Relaxed point defects in RuTm4Pt11 (P4/m)

Each is one defect in a periodic cell, named by the atoms that it adds and removes. Nearby atoms may have rearranged, and its site needn't be the most stable one. Unless it was free, the lattice is the bulk crystal's, which may come from another functional.

One interstitial B atom (BPt110Ru10Tm40, net moment 1.9 μB), relaxed in r2SCAN with the lattice free:
161
Lattice="0 0 8.0784 0 -18.1625 12.1177 18.1625 18.1625 -24.2353" pbc="T T T"
Ru 17.24 16.315 -20.199
Tm 17.254 11.811 -18.179
Pt 16.363 14.567 -18.172
Pt 17.252 7.268 -16.16
Pt 16.35 10.002 -16.16
Pt 12.714 11.817 -16.16
Pt 15.441 12.73 -16.16
Pt 18.155 13.667 -16.16
Ru 17.303 16.441 -16.16
Pt 16.357 5.437 -14.137
Tm 15.442 8.179 -14.139
Tm 11.805 9.995 -14.141
Pt 14.528 10.9 -14.14
Tm 17.254 11.811 -14.141
Pt 16.363 14.567 -14.148
Pt 15.466 3.597 -12.121
Pt 14.545 6.36 -12.121
Pt 17.254 7.26 -12.121
Pt 10.901 8.177 -12.121
Pt 13.619 9.087 -12.121
Pt 16.352 10.001 -12.121
Pt 12.713 11.817 -12.121
Pt 15.438 12.724 -12.121
Pt 14.569 1.802 -10.108
Tm 17.26 2.719 -10.079
Tm 13.631 4.542 -10.102
Pt 16.357 5.437 -10.104
Tm 9.997 6.359 -10.102
Pt 12.722 7.268 -10.102
Tm 15.442 8.179 -10.102
Pt 9.083 9.081 -10.101
Tm 11.805 9.995 -10.101
Pt 14.528 10.9 -10.101
Pt 13.64 0.001 -8.081
Ru 16.317 0.924 -8.081
Pt 12.726 2.727 -8.081
Pt 15.454 3.626 -8.081
Pt 9.089 4.546 -8.081
Pt 11.819 5.451 -8.081
Pt 14.541 6.367 -8.081
Pt 8.179 7.263 -8.081
Pt 10.902 8.177 -8.081
Pt 13.621 9.089 -8.081
Tm 13.623 -4.534 -6.061
Pt 12.728 -1.807 -6.059
Tm 15.446 -0.904 -6.084
Tm 11.814 0.911 -6.061
Pt 14.569 1.802 -6.055
Tm 8.181 2.722 -6.063
Tm 17.26 2.719 -6.084
Pt 10.902 3.636 -6.062
Tm 13.631 4.542 -6.061
Pt 7.27 5.443 -6.063
Tm 9.997 6.359 -6.061
Pt 12.722 7.268 -6.061
Pt 9.083 9.081 -6.062
Pt 11.805 -3.619 -4.042
Pt 14.567 -2.699 -4.042
Pt 8.164 -1.812 -4.042
Pt 10.904 -0.911 -4.042
Pt 13.67 0.01 -4.042
Pt 7.27 0.913 -4.042
Ru 16.443 0.862 -4.042
Pt 10.004 1.815 -4.042
Pt 3.628 2.71 -4.042
Pt 12.732 2.724 -4.042
Pt 6.369 3.623 -4.042
Pt 9.091 4.544 -4.042
Pt 11.819 5.45 -4.042
Pt 8.179 7.262 -4.042
Pt 10.897 -5.443 -2.024
Tm 13.623 -4.534 -2.023
Pt 7.265 -3.636 -2.023
Tm 9.985 -2.722 -2.024
Pt 12.728 -1.807 -2.026
Tm 6.353 -0.911 -2.022
Tm 15.446 -0.904 -2.001
Pt 9.083 0 -2.023
Tm 2.721 0.904 -2.044
Tm 11.814 0.911 -2.023
Pt 5.439 1.807 -2.02
Tm 8.181 2.722 -2.021
Pt 10.902 3.636 -2.022
Tm 4.544 4.534 -2.022
Pt 7.27 5.443 -2.021
Pt 9.988 -7.262 -0.003
Pt 6.347 -5.45 -0.003
Pt 9.076 -4.544 -0.003
Pt 11.797 -3.624 -0.003
Pt 5.435 -2.724 -0.003
Pt 14.539 -2.71 -0.003
Pt 8.162 -1.815 -0.003
Ru 1.724 -0.862 -0.003
Pt 10.897 -0.913 -0.003
Pt 4.497 -0.01 -0.003
Pt 7.263 0.911 -0.003
Pt 10.003 1.812 -0.003
Pt 3.599 2.699 -0.003
Pt 6.362 3.619 -0.003
Ru 0.002 0 1.819
Pt 5.445 -7.268 2.015
Tm 8.169 -6.359 2.016
Pt 10.897 -5.443 2.018
Tm 4.536 -4.542 2.016
Pt 7.265 -3.636 2.017
Tm 0.906 -2.719 2.038
Tm 9.985 -2.722 2.018
Pt 3.598 -1.802 2.009
Tm 6.353 -0.911 2.016
Pt 9.083 0 2.017
Tm 2.721 0.904 2.038
Pt 5.439 1.807 2.014
Tm 4.544 4.534 2.016
Pt 4.546 -9.089 4.036
Pt 7.264 -8.177 4.036
Pt 9.987 -7.264 4.036
Pt 3.626 -6.367 4.036
Pt 6.348 -5.451 4.036
Pt 0.001 -4.525 4.036
Pt 9.077 -4.546 4.036
Pt 2.712 -3.626 4.036
Pt 5.441 -2.727 4.036
Ru 1.85 -0.924 4.036
B 0.002 0 4.036
Pt 4.527 -0.001 4.036
Tm 0.906 -2.719 6.034
Pt 3.638 -10.9 6.056
Tm 6.361 -9.995 6.055
Tm 2.724 -8.179 6.057
Pt 5.445 -7.268 6.057
Tm 8.169 -6.359 6.056
Pt 1.809 -5.437 6.059
Tm 4.536 -4.542 6.057
Pt 3.598 -1.802 6.063
Ru 0.002 0 6.253
Pt 2.729 -12.724 8.075
Pt 5.453 -11.817 8.075
Pt 1.814 -10.001 8.075
Pt 4.548 -9.087 8.075
Pt 7.266 -8.177 8.075
Pt 0.913 -7.26 8.075
Pt 3.621 -6.36 8.075
Pt 2.701 -3.597 8.075
Pt 1.804 -14.567 10.102
Tm 0.913 -11.812 10.096
Pt 3.638 -10.9 10.095
Tm 6.361 -9.995 10.096
Pt 0.002 -9.081 10.095
Tm 2.724 -8.179 10.094
Pt 1.809 -5.437 10.092
Ru 0.864 -16.441 12.115
Pt 0.012 -13.667 12.115
Pt 2.726 -12.73 12.115
Pt 5.453 -11.817 12.115
Pt 1.817 -10.002 12.115
Pt 0.915 -7.268 12.115
Pt 1.804 -14.567 14.127
Tm 0.913 -11.812 14.134
Pt 0.002 -9.081 14.134
Ru 0.926 -16.315 16.154
Pt 0.003 -13.637 16.154
